Relaxed structures from a DFT study of interstitial H in GaAs (F-43m)

They can include metastable forms and reference structures, such as a clean host or a free molecule. Learned potentials proposed many of the starting structures, and made any amorphous part.

A periodic cell (As128Ga128H, charge -1), relaxed in DD-r2SCAN (8.6% exact exchange):
257
Lattice="-11.3152 11.3152 11.3152 11.3152 -11.3152 11.3152 11.3152 11.3152 -11.3152" pbc="T T T"
As 12.723 9.901 -9.9
Ga 8.89 11.719 -8.082
H 9.843 12.673 -7.128
As 9.941 9.798 -7.031
Ga 11.316 5.656 -5.657
Ga 8.472 8.449 -5.651
Ga 11.3 11.305 -5.672
Ga 8.475 14.129 -5.672
As 7.072 4.246 -4.246
As 12.73 4.24 -4.242
As 18.387 4.24 -4.24
As 9.902 7.06 -4.23
As 7.072 9.901 -4.249
As 4.23 12.731 -4.23
As 9.895 12.724 -4.237
Ga 5.66 2.831 -2.833
Ga 8.49 5.65 -2.822
Ga 2.831 5.66 -2.832
Ga 14.146 5.654 -2.826
Ga 5.66 8.49 -2.836
Ga 11.324 8.488 -2.832
Ga 2.82 11.319 -2.822
Ga 8.487 11.316 -2.828
Ga 5.658 14.154 -2.832
Ga 2.825 16.976 -2.826
As 7.071 1.414 -1.416
As 4.245 4.244 -1.418
As 9.902 4.236 -1.409
As 15.558 4.239 -1.414
As 7.072 7.072 -1.417
As 12.73 7.068 -1.412
As 4.243 9.901 -1.417
As 9.901 9.896 -1.416
As 7.067 12.73 -1.416
As 4.239 15.559 -1.412
Ga 5.655 0.002 -0.001
Ga 11.318 -0.003 0.002
Ga 2.825 2.838 0.002
Ga 8.486 2.824 0.003
Ga 14.146 2.818 0
Ga 19.787 2.835 -0.037
Ga 0.009 5.655 0.002
Ga 5.658 5.659 -0.003
Ga 11.317 5.653 0.003
Ga 16.976 5.65 0.004
Ga 2.83 8.487 -0.003
Ga 8.487 8.485 -0.002
Ga -0.005 11.315 0.003
Ga 5.656 11.317 -0.002
Ga 2.824 14.147 0.003
Ga 2.821 19.805 0.004
As 7.069 -1.411 1.418
As 4.241 1.415 1.41
As 9.901 1.412 1.416
As 15.559 1.398 1.396
As 7.07 4.242 1.414
As 12.732 4.24 1.415
As 18.387 4.237 1.415
As 1.425 4.255 1.421
As 4.251 7.08 1.413
As 9.9 7.07 1.415
As 15.558 7.07 1.415
As 1.413 9.9 1.414
As 7.075 9.904 1.412
As -1.418 12.731 1.416
As 4.241 12.729 1.415
As 1.411 15.561 1.415
As 4.24 18.387 1.415
As 18.514 -1.287 1.542
Ga 5.655 -2.83 2.831
Ga 11.318 -2.827 2.826
Ga 2.829 0.001 2.83
Ga 8.484 0.003 2.832
Ga 14.152 0.001 2.83
Ga -0.015 2.814 2.818
Ga 5.653 2.829 2.828
Ga 11.316 2.828 2.83
Ga 16.935 2.835 2.815
Ga -2.828 5.658 2.83
Ga 2.836 5.665 2.822
Ga 8.484 5.657 2.829
Ga 14.135 5.664 2.833
Ga 0 8.482 2.828
Ga 5.662 8.491 2.828
Ga 11.31 8.489 2.829
Ga -2.827 11.314 2.832
Ga 2.828 11.314 2.829
Ga 8.488 11.318 2.828
Ga -0.002 14.146 2.83
Ga 5.66 14.14 2.829
Ga -2.829 16.981 2.83
Ga 2.835 16.965 2.833
Ga 0.006 19.764 2.815
As 7.072 -4.245 4.243
As 4.241 -1.419 4.244
As 9.901 -1.413 4.241
As 15.559 -1.433 4.227
As 1.419 1.409 4.238
As 7.069 1.416 4.245
As 12.73 1.413 4.242
As -1.42 4.249 4.238
As 4.242 4.246 4.243
As 9.899 4.242 4.243
As 15.545 4.256 4.245
As 1.416 7.072 4.243
As 7.071 7.073 4.243
As 12.721 7.078 4.245
As -1.413 9.898 4.245
As 4.243 9.901 4.244
As 9.898 9.902 4.244
As -4.242 12.731 4.241
As 1.412 12.728 4.243
As 7.073 12.727 4.244
As -1.416 15.559 4.242
As 4.248 15.551 4.245
As 1.427 18.375 4.245
As 18.284 1.455 4.284
Ga 14.146 -2.829 5.647
Ga 2.826 2.821 5.65
Ga -0.009 5.655 5.65
Ga 5.66 -5.662 5.66
Ga 2.825 -2.828 5.667
Ga 8.486 -2.826 5.654
Ga 5.653 -0.001 5.658
Ga 11.316 0.001 5.657
Ga 16.935 -0.014 5.664
Ga 8.483 2.831 5.66
Ga 14.142 2.83 5.659
Ga -5.657 5.655 5.667
Ga 5.655 5.657 5.658
Ga 11.311 5.657 5.659
Ga -2.83 8.482 5.658
Ga 2.828 8.484 5.658
Ga 8.482 8.488 5.661
Ga -5.655 11.315 5.653
Ga 0.002 11.312 5.66
Ga 5.659 11.312 5.661
Ga -2.829 14.146 5.657
Ga 2.828 14.14 5.659
As 12.73 -7.071 7.07
As 4.245 -4.247 7.073
As 9.902 -4.238 7.065
As 15.558 -4.243 7.068
As 1.425 -1.408 7.084
As 7.07 -1.415 7.071
As 12.732 -1.414 7.069
As 4.242 1.414 7.075
As 9.899 1.414 7.071
As 1.407 4.237 7.066
As 7.071 4.247 7.076
As 12.726 4.244 7.073
As -4.237 4.254 7.083
As -1.415 7.072 7.075
As 4.241 7.07 7.073
As 9.897 7.07 7.071
As -4.244 9.9 7.071
As 1.418 9.901 7.076
As 7.07 9.899 7.077
As 12.726 9.901 7.075
As -1.416 12.728 7.071
As 4.24 12.726 7.071
As 9.899 12.729 7.073
Ga 11.315 -8.486 8.485
Ga 8.49 -5.651 8.479
Ga 5.658 -2.832 8.488
Ga 11.317 -2.826 8.482
Ga 2.836 -0.007 8.494
Ga 8.484 0 8.486
Ga -0.009 2.821 8.484
Ga 5.655 2.829 8.486
Ga 11.311 2.83 8.486
Ga -2.837 5.665 8.494
Ga 2.821 5.651 8.48
Ga 8.479 5.667 8.496
Ga -5.661 8.487 8.488
Ga 0 8.485 8.486
Ga 5.653 8.482 8.496
Ga 11.304 8.486 8.49
Ga -8.48 11.319 8.479
Ga -2.829 11.314 8.486
Ga 2.838 11.308 8.496
Ga 8.486 11.316 8.495
Ga 0 14.14 8.486
Ga 5.657 14.134 8.49
As 9.902 -7.059 9.889
As 7.072 -4.246 9.901
As 12.73 -4.241 9.897
As 4.251 -1.416 9.909
As 9.9 -1.414 9.899
As 1.416 1.414 9.901
As 7.071 1.414 9.902
As 12.722 1.416 9.907
As -1.415 4.246 9.901
As 4.241 4.244 9.899
As 9.897 4.242 9.899
As -4.246 7.08 9.909
As 1.414 7.07 9.899
As 7.075 7.084 9.913
As 12.725 7.073 9.902
As -7.075 9.901 9.901
As -1.415 9.901 9.902
As 4.254 9.905 9.913
As 9.884 9.882 9.903
As -9.888 12.731 9.889
As 1.413 12.726 9.899
As 7.052 12.714 9.903
Ga 2.83 -2.832 11.316
Ga 8.488 -2.831 11.314
Ga 0 -0.001 11.311
Ga 5.662 -0.001 11.32
Ga -2.83 2.829 11.311
Ga 2.828 2.829 11.313
Ga 8.482 2.832 11.317
Ga -5.661 5.659 11.316
Ga 0 5.657 11.313
Ga 5.653 5.667 11.311
Ga 11.304 5.661 11.315
Ga -2.831 8.491 11.32
Ga 2.837 8.482 11.311
Ga 11.321 11.301 11.278
Ga 8.42 8.543 11.372
Ga 5.714 11.249 11.372
As 9.941 -9.86 12.627
As 9.901 -4.244 12.725
As 1.413 -1.415 12.729
As 7.075 -1.417 12.733
As -1.413 1.416 12.727
As 4.243 1.414 12.73
As -4.244 4.242 12.729
As 1.418 4.247 12.73
As 7.07 4.248 12.728
As -1.415 7.073 12.73
As 4.254 7.084 12.734
As 9.884 7.074 12.711
As 1.419 9.899 12.728
Ga 5.656 -2.831 14.146
Ga 2.828 0 14.143
Ga 0.002 2.831 14.141
Ga 5.658 2.832 14.141
Ga -2.829 5.657 14.143
Ga 2.838 5.667 14.137
Ga 5.714 8.543 14.078
As 7.052 7.074 15.543
As 7.067 -4.244 15.559
As 4.241 -1.414 15.558
As 1.412 1.414 15.557
As -1.416 4.242 15.557
As 4.24 4.242 15.555
As 1.413 7.07 15.555
Ga 2.824 -2.826 16.976
Ga -0.002 0.001 16.975
Ga -2.829 2.828 16.975
Ga 2.828 2.83 16.969
Ga 0 5.657 16.969
Ga 5.657 5.661 16.963
As 4.239 -4.241 18.388
As 4.248 1.416 18.38

A periodic cell (As128Ga128H, charge +1), relaxed in r2SCAN:
257
Lattice="-11.3358 11.3358 11.3358 11.3358 -11.3358 11.3358 11.3358 11.3358 -11.3358" pbc="T T T"
Ga 11.326 8.494 -8.496
As 7.085 7.084 -7.086
As 12.75 7.081 -7.082
As 9.915 9.917 -7.083
As 7.081 12.753 -7.082
Ga 11.332 5.664 -5.665
Ga 8.498 8.498 -5.664
Ga 5.665 11.336 -5.665
Ga 11.326 11.33 -5.659
Ga 8.499 14.167 -5.666
Ga 5.668 17.001 -5.669
Ga 14.162 8.474 -5.64
As 7.086 4.251 -4.251
As 7.085 9.92 -4.25
As 4.25 12.755 -4.251
As 4.25 18.418 -4.253
As 12.751 4.25 -4.25
As 9.917 7.083 -4.249
As 15.588 7.07 -4.236
As 12.75 9.916 -4.247
As 9.916 12.753 -4.248
Ga 16.999 2.833 -2.834
Ga 8.503 5.665 -2.831
Ga 14.166 5.659 -2.825
Ga 5.668 8.508 -2.831
Ga 11.332 8.5 -2.83
Ga 2.834 11.34 -2.834
Ga 8.5 11.335 -2.831
Ga 5.668 14.169 -2.834
Ga 2.836 17.001 -2.834
As 4.276 4.307 -1.473
As 7.093 1.421 -1.421
As 12.753 1.416 -1.417
As 15.586 4.246 -1.412
As 9.921 4.25 -1.416
As 7.086 7.085 -1.417
As 12.751 7.084 -1.415
As 4.252 9.924 -1.418
As 9.917 9.919 -1.416
As 1.421 12.753 -1.412
As 7.084 12.753 -1.417
As 4.251 15.586 -1.417
As 1.417 18.418 -1.416
Ga 2.521 3.146 -0.312
Ga 17 -0.001 0.002
Ga 22.646 -0.003 0.022
Ga 8.514 2.832 0.002
Ga 14.168 2.832 0.002
Ga 19.822 2.839 -0.005
Ga 5.671 5.693 0.022
Ga 11.338 5.668 0.003
Ga 16.999 5.669 0.001
Ga 2.828 8.517 -0.005
Ga 8.503 8.504 0.003
Ga 14.168 8.501 0.001
Ga -0.001 11.34 0.001
Ga 5.668 11.339 0.002
Ga 2.835 14.17 0.002
Ga -0.001 17.001 0.003
Ga 5.67 16.999 -0.003
Ga 2.836 19.825 0.002
H 3.589 2.078 0.756
As 12.754 -1.417 1.415
As 9.925 1.416 1.418
As 15.585 1.417 1.417
As 21.232 1.417 1.417
As 1.36 4.307 1.443
As 7.093 4.255 1.414
As 12.753 4.252 1.418
As 18.415 4.252 1.419
As 4.25 7.107 1.417
As 9.921 7.087 1.417
As 15.584 7.085 1.417
As 1.415 9.924 1.419
As 7.087 9.922 1.417
As -1.418 12.755 1.417
As 4.25 12.753 1.417
As 1.416 15.586 1.418
As 7.084 15.585 1.415
As -1.419 18.418 1.417
As 4.251 18.414 1.418
As 1.412 21.246 1.414
As 4.476 1.191 1.643
Ga 17 -2.836 2.834
Ga 8.523 -0.005 2.839
Ga 14.168 0.003 2.831
Ga 19.824 -0.008 2.842
Ga -0.026 2.813 2.837
Ga 11.34 2.837 2.837
Ga 17 2.833 2.835
Ga 2.855 5.693 2.837
Ga 8.509 5.677 2.84
Ga 14.17 5.668 2.835
Ga 0.002 8.508 2.835
Ga 5.675 8.515 2.842
Ga 11.338 8.503 2.835
Ga -2.832 11.336 2.831
Ga 2.835 11.339 2.835
Ga 8.504 11.339 2.834
Ga -0.001 14.169 2.835
Ga 5.664 14.171 2.831
Ga -2.836 17.001 2.835
Ga 2.83 16.999 2.837
Ga 2.791 -0.085 2.919
Ga 5.752 2.877 2.919
As 15.587 -1.411 4.245
As -4.249 12.753 4.248
As 7.078 12.752 4.245
As 4.265 -1.458 4.292
As 9.927 -1.422 4.256
As 1.412 1.421 4.26
As 7.125 1.403 4.292
As 12.754 1.419 4.251
As -1.418 4.251 4.252
As 4.247 4.255 4.26
As 9.922 4.253 4.254
As 15.586 4.251 4.251
As -4.253 7.084 4.251
As 1.416 7.085 4.252
As 7.086 7.088 4.253
As 12.753 7.086 4.252
As -1.417 9.92 4.252
As 4.25 9.922 4.254
As 9.919 9.918 4.25
As 1.416 12.753 4.251
As -1.419 15.586 4.252
As 4.249 15.585 4.251
Ga 8.501 -2.833 5.668
Ga 14.165 -2.82 5.654
Ga 5.672 -0.004 5.69
Ga 11.34 0.004 5.669
Ga 2.835 2.832 5.681
Ga 8.529 2.841 5.696
Ga 14.17 2.835 5.668
Ga 0.002 5.665 5.67
Ga 5.673 5.677 5.676
Ga 11.339 5.671 5.671
Ga -2.831 8.498 5.665
Ga 2.836 8.504 5.67
Ga 8.505 8.505 5.672
Ga 0.002 11.335 5.667
Ga 5.667 11.339 5.67
Ga -2.833 14.167 5.666
Ga 2.832 14.169 5.669
Ga 8.487 14.174 5.654
Ga 5.663 16.999 5.669
As 9.916 -4.249 7.083
As 15.594 -4.228 7.063
As 7.089 -1.422 7.094
As 12.754 -1.413 7.084
As 4.251 1.416 7.092
As 9.933 1.415 7.1
As -4.251 4.25 7.084
As 1.417 4.25 7.088
As 7.087 4.253 7.089
As 12.754 4.252 7.086
As -1.416 7.083 7.083
As 4.25 7.087 7.088
As 9.92 7.086 7.087
As -4.249 9.917 7.082
As 1.417 9.918 7.084
As 7.083 9.918 7.086
As 9.896 12.745 7.063
As -1.415 12.753 7.083
As 4.248 12.753 7.085
As 7.08 15.585 7.084
Ga 8.489 -5.66 8.494
Ga 14.153 -5.62 8.454
Ga 5.663 -2.835 8.507
Ga 11.327 -2.821 8.494
Ga 2.83 -0.003 8.507
Ga 8.502 0.004 8.507
Ga -0.001 2.831 8.504
Ga 5.67 2.837 8.507
Ga 11.344 2.837 8.511
Ga -2.832 5.664 8.499
Ga 2.836 5.668 8.504
Ga 8.504 5.671 8.506
Ga -5.663 8.494 8.493
Ga 0.003 8.499 8.499
Ga 5.668 8.503 8.505
Ga 11.338 8.5 8.505
Ga -2.826 11.33 8.493
Ga 2.834 11.335 8.502
Ga 8.495 11.335 8.504
Ga -5.665 14.148 8.477
Ga 0.002 14.167 8.502
As 9.904 -7.079 9.913
As 7.08 -4.25 9.921
As 12.746 -4.237 9.913
As 4.249 -1.417 9.921
As 9.917 -1.413 9.921
As 1.416 1.416 9.92
As 7.084 1.419 9.921
As -1.417 4.25 9.918
As 4.251 4.251 9.92
As 9.919 4.252 9.92
As -4.249 7.081 9.917
As 1.418 7.084 9.918
As 7.085 7.086 9.92
As -7.089 9.91 9.915
As -1.414 9.916 9.917
As 4.25 9.919 9.919
As 9.918 9.917 9.919
As 7.079 12.751 9.918
Ga 11.287 -5.62 11.319
Ga 8.487 -2.82 11.332
Ga -0.001 -0.001 11.337
Ga 5.664 0.003 11.335
Ga -2.834 2.833 11.335
Ga 2.835 2.832 11.335
Ga 8.502 2.835 11.337
Ga 0.008 5.659 11.333
Ga 5.668 5.668 11.337
Ga -2.807 8.474 11.329
Ga 2.834 8.501 11.335
Ga 8.499 8.5 11.339
Ga -5.583 11.251 11.293
Ga 0.004 11.333 11.333
As 9.896 -4.229 12.761
As 1.416 -1.417 12.753
As 7.078 -1.411 12.754
As -1.418 1.417 12.751
As 4.25 1.417 12.752
As 1.421 4.246 12.753
As 7.084 4.251 12.753
As -1.403 7.07 12.755
As 4.25 7.085 12.751
As -4.211 9.878 12.767
As 7.081 9.916 12.753
Ga 8.495 -5.67 14.171
Ga 5.667 -2.836 14.167
Ga 2.835 -0.001 14.167
Ga -0.001 2.833 14.166
Ga 5.668 2.833 14.167
Ga -2.833 5.663 14.166
Ga 2.834 5.669 14.166
Ga -5.664 8.48 14.174
Ga 0.004 8.501 14.166
As 4.25 -1.419 15.584
As 1.415 1.416 15.582
As -1.419 4.249 15.583
As 4.252 4.252 15.582
As -4.247 7.076 15.592
As 1.419 7.086 15.583
Ga 2.837 -2.836 17.002
Ga 0.002 -0.001 16.998
Ga 5.675 -0.008 16.991
Ga 2.828 2.839 16.989
Ga -0.009 5.676 16.992
Ga 5.668 5.666 16.998
As 1.416 -1.418 18.421
As 4.25 1.417 18.399
As 1.41 4.257 18.407
Ga 2.855 -0.003 19.813
Ga -0.049 2.85 19.79
As 1.36 1.391 21.199

A periodic cell (As128Ga128H, charge -1), relaxed in r2SCAN:
257
Lattice="-11.3358 11.3358 11.3358 11.3358 -11.3358 11.3358 11.3358 11.3358 -11.3358" pbc="T T T"
As 12.745 9.92 -9.918
Ga 8.905 11.739 -8.098
H 9.86 12.694 -7.143
As 9.958 9.815 -7.045
Ga 11.336 5.666 -5.667
Ga 8.487 8.463 -5.661
Ga 11.32 11.325 -5.683
Ga 8.49 14.155 -5.683
As 7.085 4.254 -4.254
As 7.085 9.92 -4.258
As 12.753 4.248 -4.25
As 18.421 4.248 -4.248
As 9.92 7.072 -4.237
As 9.913 12.747 -4.246
As 4.238 12.755 -4.237
Ga 5.67 2.837 -2.838
Ga 2.836 5.671 -2.837
Ga 8.505 5.66 -2.826
Ga 14.172 5.664 -2.831
Ga 5.671 8.506 -2.841
Ga 11.345 8.503 -2.837
Ga 2.825 11.34 -2.826
Ga 8.502 11.337 -2.833
Ga 5.669 14.18 -2.837
Ga 2.83 17.007 -2.831
As 7.084 1.416 -1.419
As 9.92 4.243 -1.411
As 15.587 4.247 -1.416
As 4.253 4.252 -1.421
As 7.085 7.085 -1.419
As 12.753 7.081 -1.414
As 4.25 9.919 -1.419
As 9.919 9.915 -1.418
As 7.08 12.754 -1.418
As 4.247 15.587 -1.414
Ga 5.665 0.002 -0.001
Ga 11.338 -0.004 0.002
Ga 2.831 2.844 0.001
Ga 8.501 2.829 0.003
Ga 14.172 2.824 0
Ga 19.823 2.841 -0.038
Ga 0.009 5.665 0.001
Ga 5.668 5.67 -0.003
Ga 11.338 5.664 0.003
Ga 17.007 5.66 0.004
Ga 2.835 8.503 -0.003
Ga 8.503 8.5 -0.002
Ga -0.005 11.336 0.003
Ga 5.666 11.338 -0.002
Ga 2.829 14.172 0.003
Ga 2.826 19.841 0.004
As 7.082 -1.414 1.421
As 4.249 1.418 1.413
As 9.919 1.414 1.419
As 15.588 1.401 1.398
As 12.755 4.248 1.418
As 18.421 4.244 1.418
As 1.427 4.262 1.424
As 7.083 4.25 1.417
As 4.258 7.093 1.415
As 9.918 7.083 1.417
As 15.586 7.082 1.418
As 1.416 9.918 1.417
As 7.088 9.922 1.415
As -1.42 12.754 1.419
As 4.248 12.752 1.417
As 1.413 15.59 1.418
As 4.248 18.421 1.418
As 18.551 -1.286 1.548
Ga 5.665 -2.835 2.836
Ga 11.338 -2.833 2.831
Ga 2.834 0.001 2.835
Ga 8.5 0.003 2.837
Ga 14.177 0.001 2.835
Ga -0.016 2.819 2.823
Ga 5.663 2.834 2.833
Ga 11.337 2.833 2.835
Ga 16.965 2.841 2.82
Ga -2.834 5.668 2.835
Ga 2.841 5.675 2.827
Ga 8.5 5.667 2.834
Ga 14.161 5.675 2.838
Ga 0 8.497 2.834
Ga 5.672 8.507 2.833
Ga 11.331 8.505 2.834
Ga -2.832 11.334 2.837
Ga 2.833 11.334 2.834
Ga 8.504 11.338 2.833
Ga -0.002 14.171 2.835
Ga 5.671 14.165 2.834
Ga -2.834 17.012 2.835
Ga 2.841 16.995 2.838
Ga 0.006 19.799 2.82
As 9.919 -1.416 4.248
As 15.588 -1.436 4.235
As 1.422 1.411 4.246
As -1.423 4.256 4.246
As -4.25 12.754 4.249
As 4.249 -1.421 4.252
As 7.082 1.419 4.253
As 12.753 1.416 4.25
As 18.316 1.457 4.291
As 9.917 4.249 4.25
As 4.25 4.254 4.251
As 15.573 4.265 4.253
As 1.419 7.084 4.251
As 7.084 7.086 4.251
As 12.744 7.091 4.253
As -1.416 9.916 4.253
As 4.251 9.919 4.251
As 9.916 9.92 4.252
As 1.415 12.751 4.25
As 7.086 12.75 4.252
As -1.418 15.588 4.25
As 4.256 15.579 4.253
As 1.43 18.408 4.253
Ga 5.67 -5.672 5.671
Ga 2.831 -2.833 5.678
Ga 8.501 -2.831 5.664
Ga 14.172 -2.834 5.658
Ga 5.663 -0.001 5.668
Ga 11.337 0.001 5.667
Ga 16.965 -0.014 5.675
Ga 2.831 2.826 5.66
Ga 8.498 2.836 5.671
Ga 14.167 2.835 5.669
Ga -5.667 5.665 5.678
Ga -0.009 5.666 5.66
Ga 5.665 5.668 5.668
Ga 11.331 5.668 5.669
Ga -2.835 8.497 5.668
Ga 2.833 8.5 5.668
Ga 8.498 8.503 5.671
Ga -5.665 11.336 5.664
Ga 0.002 11.332 5.671
Ga 5.669 11.332 5.671
Ga -2.834 14.171 5.667
Ga 2.833 14.166 5.669
As 12.753 -7.084 7.082
As 4.253 -4.255 7.086
As 15.587 -4.25 7.081
As 9.92 -4.245 7.077
As 1.427 -1.411 7.096
As 7.083 -1.418 7.084
As 12.755 -1.416 7.082
As 4.25 1.417 7.088
As 9.917 1.416 7.084
As 1.41 4.244 7.078
As -4.245 4.262 7.096
As 7.084 4.255 7.089
As 12.749 4.252 7.086
As -1.418 7.084 7.088
As 4.249 7.083 7.086
As 9.915 7.083 7.084
As -4.252 9.918 7.084
As 1.42 9.919 7.089
As 7.083 9.917 7.09
As 12.749 9.919 7.088
As 4.248 12.75 7.084
As -1.418 12.751 7.083
As 9.917 12.752 7.086
Ga 11.336 -8.501 8.5
Ga 8.505 -5.661 8.494
Ga 5.668 -2.837 8.504
Ga 11.338 -2.831 8.498
Ga 2.841 -0.007 8.51
Ga 8.5 0 8.501
Ga -0.009 2.826 8.5
Ga 5.665 2.834 8.502
Ga 11.331 2.835 8.502
Ga -2.842 5.675 8.51
Ga 2.827 5.661 8.495
Ga 8.494 5.678 8.512
Ga -5.672 8.503 8.504
Ga 0 8.5 8.502
Ga 5.664 8.498 8.511
Ga 11.325 8.501 8.505
Ga -8.495 11.34 8.494
Ga -2.834 11.334 8.501
Ga 2.843 11.329 8.512
Ga 8.502 11.336 8.51
Ga 0 14.166 8.502
Ga 5.667 14.159 8.505
As 9.92 -7.071 9.906
As 7.085 -4.254 9.919
As 12.753 -4.249 9.915
As 4.258 -1.419 9.927
As 9.918 -1.417 9.917
As 1.419 1.417 9.918
As 7.084 1.417 9.92
As 12.744 1.419 9.925
As 9.915 4.25 9.917
As -1.418 4.254 9.918
As 4.249 4.252 9.918
As -4.254 7.093 9.927
As 1.417 7.083 9.918
As 7.089 7.098 9.932
As 12.748 7.086 9.92
As -7.088 9.919 9.919
As -1.417 9.919 9.92
As 4.263 9.923 9.932
As 9.902 9.9 9.921
As 1.415 12.75 9.917
As 7.065 12.737 9.921
As -9.906 12.755 9.906
Ga 2.835 -2.837 11.337
Ga 8.503 -2.836 11.335
Ga 0 -0.001 11.332
Ga 5.672 -0.002 11.341
Ga -2.835 2.834 11.332
Ga 2.833 2.834 11.334
Ga 8.498 2.837 11.338
Ga -5.672 5.67 11.337
Ga 0 5.668 11.334
Ga 5.664 5.677 11.332
Ga 11.325 5.671 11.336
Ga -2.836 8.507 11.341
Ga 2.843 8.498 11.332
Ga 11.342 11.322 11.297
Ga 8.436 8.56 11.394
Ga 5.725 11.271 11.394
As 9.958 -9.879 12.649
As 9.919 -4.252 12.749
As 9.902 7.086 12.734
As 1.416 -1.418 12.752
As 7.088 -1.42 12.757
As -1.416 1.419 12.75
As 4.251 1.417 12.753
As -4.252 4.25 12.752
As 1.42 4.255 12.753
As 7.083 4.256 12.751
As -1.417 7.086 12.753
As 4.263 7.098 12.758
As 1.421 9.917 12.751
Ga 5.725 8.56 14.105
Ga 5.666 -2.836 14.172
Ga 2.833 0 14.168
Ga 0.002 2.836 14.167
Ga 5.669 2.837 14.167
Ga -2.834 5.667 14.168
Ga 2.843 5.678 14.163
As 7.08 -4.252 15.588
As 4.248 -1.417 15.586
As 1.415 1.416 15.586
As -1.418 4.249 15.586
As 4.248 4.25 15.584
As -4.251 7.083 15.586
As 1.415 7.083 15.584
As 7.065 7.086 15.571
Ga 2.829 -2.831 17.007
Ga -0.002 0.001 17.005
Ga -2.834 2.833 17.005
Ga 2.833 2.835 17
Ga 0 5.668 17
Ga 5.667 5.671 16.994
As 4.247 -4.249 18.422
As 4.256 1.419 18.413
